Relaxed structures: P-3m1 La2O2Se(0001) on P42/mnm SnO2(110)

6 cells of La2O2Se(0001) on 4 of SnO2(110), with [1-100] along [1-10]; the film is strained by +4.9% and −4.8% in the plane and +0.2% along its normal. The learned potential PET-MAD placed the film on the substrate, for up to three pairs of terminations. DFT then relaxed up to 6 Å on each side of the interface, with the rest of the substrate held and the rest of the film rigid, and the same atoms of each slab alone.

The interface (36 La, 132 O, 18 Se and 48 Sn atoms), relaxed in r2SCAN+rVV10:
234
Lattice="0 6.7203 0 -12.8193 0 0 0 0 53.76" pbc="T T F"
O -9.616 0 6.666
O -6.411 0 6.666
O -3.206 0 6.666
O -0.001 0 6.666
O -11.217 2.111 7.84
O -8.012 2.111 7.84
O -4.807 2.111 7.84
O -1.602 2.111 7.84
O -11.218 4.6 7.837
O -8.013 4.6 7.837
O -4.808 4.6 7.837
O -1.603 4.6 7.837
Sn -11.217 6.716 7.832
Sn -8.012 6.716 7.832
Sn -4.808 6.716 7.832
Sn -1.603 6.716 7.832
Sn -9.616 3.356 8.102
Sn -6.411 3.356 8.102
Sn -3.206 3.356 8.102
Sn -0.001 3.356 8.102
O -12.818 6.716 9.279
O -9.613 6.716 9.279
O -6.408 6.716 9.279
O -3.203 6.716 9.279
O -9.615 3.359 10.095
O -6.41 3.359 10.095
O -3.205 3.359 10.095
O 0 3.359 10.095
Sn -9.615 6.718 11.326
Sn -6.41 6.718 11.326
Sn -3.205 6.718 11.326
Sn 0 6.718 11.326
O -11.217 1.313 11.373
O -8.012 1.313 11.373
O -4.807 1.313 11.373
O -1.602 1.313 11.373
Sn -11.217 3.358 11.415
Sn -8.012 3.358 11.415
Sn -4.808 3.358 11.415
Sn -1.603 3.358 11.415
O -11.217 5.403 11.374
O -8.012 5.403 11.374
O -4.807 5.403 11.374
O -1.603 5.403 11.374
O -9.614 3.36 12.672
O -6.41 3.36 12.672
O -3.205 3.36 12.672
O 0 3.36 12.672
O -9.614 0 13.42
O -6.41 0 13.42
O -3.205 0 13.42
O 0 0 13.42
Sn -11.217 0 14.726
Sn -8.012 0 14.726
Sn -4.807 0 14.726
Sn -1.602 0 14.726
O -11.217 2.054 14.726
O -8.012 2.054 14.726
O -4.807 2.054 14.726
O -1.602 2.054 14.726
Sn -9.614 3.36 14.726
Sn -6.41 3.36 14.726
Sn -3.205 3.36 14.726
Sn 0 3.36 14.726
O -11.217 4.666 14.726
O -8.012 4.666 14.726
O -4.807 4.666 14.726
O -1.602 4.666 14.726
O -9.614 0 16.032
O -6.41 0 16.032
O -3.205 0 16.032
O 0 0 16.032
O -9.614 3.36 16.78
O -6.41 3.36 16.78
O -3.205 3.36 16.78
O 0 3.36 16.78
Sn -9.614 0 18.086
Sn -6.41 0 18.086
Sn -3.205 0 18.086
Sn 0 0 18.086
O -11.217 1.306 18.086
O -8.012 1.306 18.086
O -4.807 1.306 18.086
O -1.602 1.306 18.086
Sn -11.217 3.36 18.086
Sn -8.012 3.36 18.086
Sn -4.807 3.36 18.086
Sn -1.602 3.36 18.086
O -11.217 5.414 18.086
O -8.012 5.414 18.086
O -4.807 5.414 18.086
O -1.602 5.414 18.086
O -9.614 3.36 19.392
O -6.41 3.36 19.392
O -3.205 3.36 19.392
O 0 3.36 19.392
O -9.614 0 20.14
O -6.41 0 20.14
O -3.205 0 20.14
O 0 0 20.14
Sn -9.608 3.364 21.438
Sn -3.212 3.364 21.438
Sn 0 3.375 21.411
O -11.2 4.655 21.373
O -7.998 4.663 21.419
O -4.822 4.663 21.418
O -1.619 4.655 21.373
Sn -11.19 6.708 21.412
Sn -1.629 6.708 21.412
O -11.22 2.044 21.482
O -8.015 2.045 21.472
O -4.804 2.045 21.472
O -1.599 2.044 21.482
Sn -6.41 3.354 21.463
Sn -8 6.71 21.482
Sn -4.82 6.71 21.482
O 0 6.53 22.638
O -6.41 0.022 22.834
O -9.605 6.633 22.783
O -3.214 6.633 22.783
O 0 3.528 23.432
O -6.41 3.445 23.522
O -9.607 3.476 23.477
O -3.212 3.475 23.477
O -11.26 1.21 24.479
O -1.56 1.21 24.479
Sn 0 6.641 24.592
Sn -11.241 3.266 24.733
Sn -1.578 3.266 24.733
Sn -8.03 3.477 24.849
Sn -4.79 3.477 24.849
Sn -9.643 0.04 24.875
Sn -3.176 0.04 24.875
Sn -6.41 0.181 24.943
O -8.067 1.405 24.867
O -4.752 1.405 24.867
O -8 5.52 25.001
O -4.819 5.52 25.001
O -11.294 5.372 25.084
O -1.525 5.372 25.084
O 0 2.748 25.91
O -9.753 3.267 26.075
O -3.066 3.267 26.075
O -6.41 3.373 26.161
O -9.904 0.316 26.865
O -2.915 0.317 26.865
O -6.41 0.487 26.986
La -8.396 1.876 27.888
La -4.424 1.876 27.888
O -0.001 4.293 27.945
O -8.429 4.112 27.989
O -4.391 4.112 27.989
La -10.509 5.096 28.053
La -2.31 5.096 28.053
La -0.001 2.163 28.213
La -6.41 5.105 28.188
Se -10.634 2.851 30.08
Se -2.186 2.851 30.08
Se -8.562 6.387 30.14
Se -4.258 6.387 30.14
Se 0 6.401 30.095
Se -6.41 2.824 30.166
La -10.686 0.656 32.187
La -6.41 0.655 32.195
La -2.134 0.656 32.187
La -8.533 4.016 32.178
La -4.288 4.016 32.178
La 0 4.035 32.186
O -8.546 1.718 32.816
O -4.273 1.718 32.816
O 0 1.718 32.816
O -10.683 5.078 32.816
O -6.41 5.078 32.816
O -2.137 5.078 32.816
O -10.684 0.704 34.583
O -6.411 0.704 34.583
O -2.138 0.704 34.583
O -8.547 4.064 34.583
O -4.274 4.064 34.583
O -0.001 4.064 34.583
La -8.545 1.773 35.216
La -4.272 1.773 35.216
La 0.001 1.773 35.216
La -10.682 5.133 35.216
La -6.409 5.133 35.216
La -2.136 5.133 35.216
Se -10.683 2.89 37.283
Se -6.41 2.89 37.283
Se -2.136 2.89 37.283
Se -8.546 6.25 37.283
Se -4.273 6.25 37.283
Se 0 6.25 37.283
La -10.682 0.651 39.352
La -6.409 0.651 39.352
La -2.136 0.651 39.352
La -8.546 4.011 39.352
La -4.273 4.011 39.352
La 0 4.011 39.352
O -8.546 1.718 39.984
O -4.273 1.718 39.984
O 0 1.718 39.984
O -10.683 5.078 39.984
O -6.41 5.078 39.984
O -2.137 5.078 39.984
O -10.684 0.704 41.751
O -6.411 0.704 41.751
O -2.138 0.704 41.751
O -8.547 4.064 41.751
O -4.274 4.064 41.751
O -0.001 4.064 41.751
La -8.545 1.773 42.384
La -4.272 1.773 42.384
La 0.001 1.773 42.384
La -10.682 5.133 42.384
La -6.409 5.133 42.384
La -2.136 5.133 42.384
Se -10.686 2.858 44.457
Se -6.413 2.858 44.457
Se -2.14 2.858 44.457
Se -8.549 6.218 44.457
Se -4.276 6.218 44.457
Se -0.003 6.218 44.457
La -10.687 0.598 46.542
La -6.414 0.598 46.542
La -2.141 0.598 46.542
La -8.55 3.958 46.542
La -4.277 3.958 46.542
La -0.004 3.958 46.542
O -8.549 1.716 47.087
O -4.276 1.716 47.087
O -0.003 1.716 47.087
O -10.686 5.077 47.087
O -6.413 5.077 47.087
O -2.139 5.077 47.087

The strained slab of P-3m1 La2O2Se(0001) alone (36 La, 36 O and 18 Se atoms), relaxed in r2SCAN+rVV10:
90
Lattice="0 6.7203 0 -12.8193 0 0 0 0 33.6" pbc="T T F"
O -10.681 0.749 7.009
O -6.406 0.75 7.009
O -2.134 0.748 7.009
O -8.547 4.108 7.009
O -4.275 4.109 7.009
O 0 4.109 7.009
La -8.546 1.871 7.571
La -4.274 1.871 7.571
La 0 1.871 7.571
La -10.682 5.231 7.571
La -6.408 5.231 7.571
La -2.135 5.231 7.571
Se -10.682 2.959 9.633
Se -6.409 2.959 9.633
Se -2.136 2.959 9.633
Se -8.546 6.319 9.633
Se -4.272 6.319 9.633
Se 0.001 6.319 9.633
La -10.682 0.687 11.698
La -6.41 0.687 11.698
La -2.136 0.687 11.697
La -8.546 4.047 11.698
La -4.273 4.047 11.698
La 0 4.047 11.698
O -8.546 1.746 12.332
O -4.273 1.746 12.332
O 0 1.746 12.332
O -10.683 5.106 12.332
O -6.41 5.106 12.332
O -2.136 5.106 12.332
O -10.683 0.732 14.099
O -6.41 0.732 14.099
O -2.137 0.732 14.099
O -8.547 4.092 14.099
O -4.274 4.092 14.099
O -0.001 4.092 14.099
La -12.818 1.801 14.732
La -8.545 1.801 14.732
La -4.272 1.801 14.732
La -10.681 5.161 14.732
La -6.408 5.161 14.732
La -2.135 5.161 14.732
Se -10.682 2.918 16.799
Se -6.409 2.918 16.799
Se -2.136 2.918 16.799
Se -8.546 6.278 16.799
Se -4.272 6.278 16.799
Se 0.001 6.278 16.799
La -10.682 0.678 18.868
La -6.409 0.678 18.868
La -2.136 0.678 18.868
La -8.545 4.039 18.868
La -4.272 4.039 18.868
La 0.001 4.039 18.868
O -8.546 1.746 19.5
O -4.273 1.746 19.5
O 0 1.746 19.5
O -10.683 5.106 19.5
O -6.41 5.106 19.5
O -2.136 5.106 19.5
O -10.683 0.732 21.267
O -6.41 0.732 21.267
O -2.137 0.732 21.267
O -8.547 4.092 21.267
O -4.274 4.092 21.267
O -0.001 4.092 21.267
La -12.818 1.801 21.899
La -8.545 1.801 21.899
La -4.272 1.801 21.899
La -10.681 5.161 21.899
La -6.408 5.161 21.899
La -2.135 5.161 21.899
Se -10.685 2.886 23.973
Se -6.412 2.886 23.973
Se -2.139 2.886 23.973
Se -8.549 6.246 23.973
Se -4.276 6.246 23.973
Se -0.003 6.246 23.973
La -10.686 0.626 26.058
La -6.413 0.626 26.058
La -2.14 0.626 26.058
La -8.55 3.986 26.058
La -4.277 3.986 26.058
La -0.004 3.986 26.058
O -8.549 1.744 26.602
O -4.276 1.744 26.602
O -0.002 1.744 26.602
O -10.685 5.105 26.602
O -6.412 5.105 26.602
O -2.139 5.105 26.602
